Relaxed point defects in Hf4InSn3Pt4 (P-43m)

Each is one defect in a periodic cell, named by the atoms that it adds and removes. Nearby atoms may have rearranged, and its site needn't be the most stable one. Unless it was free, the lattice is the bulk crystal's, which may come from another functional.

One Hf vacancy (Hf15In4Pt16Sn12), relaxed in r2SCAN:
47
Lattice="6.3547 -6.3547 -6.3547 6.3547 6.3547 -6.3547 6.3547 6.3547 6.3547" pbc="T T T"
Hf 9.539 0.046 -9.539
Pt 7.956 -1.572 -7.956
Pt 11.108 1.601 -7.927
Sn 6.355 -3.172 -6.355
Hf 6.355 0 -6.355
Sn 9.532 0 -6.355
Sn 6.355 3.172 -6.355
Sn 12.709 3.177 -6.355
Hf 9.525 3.185 -6.309
Pt 4.754 -1.572 -4.754
Pt 7.956 1.572 -4.754
Pt 4.811 4.811 -4.811
Pt 11.137 4.754 -4.754
In 3.15 -3.15 -3.15
Hf 6.309 -3.185 -3.185
Hf 3.17 0.046 -3.17
Sn 6.355 0 -3.177
Hf 9.539 -0.046 -3.17
In 3.205 3.205 -3.205
Hf 6.4 3.185 -3.185
In 9.559 3.15 -3.15
Hf 12.755 3.17 -3.17
Hf 9.525 6.309 -3.185
Sn 6.355 6.355 -3.172
Sn 12.709 6.355 -3.177
Pt 7.927 -1.601 -1.601
Pt 4.783 1.601 -1.601
Pt 7.956 4.754 -1.572
Pt 11.108 7.927 -1.601
Pt 1.544 -1.544 -1.544
Pt 11.166 1.544 -1.544
Sn 3.183 0 0
Hf 6.355 0 0
Sn 9.527 0 0
Hf 3.17 3.17 -0.046
Sn 6.355 3.177 0
Hf 9.539 3.17 0.046
Hf 6.355 6.355 0
Sn 9.532 6.355 0
Hf 9.539 9.539 -0.046
Pt 1.544 1.544 1.544
Pt 7.927 1.601 1.601
Pt 4.754 4.754 1.572
Pt 7.956 7.956 1.572
In 3.15 3.15 3.15
Hf 6.309 3.185 3.185
Sn 6.355 6.355 3.172
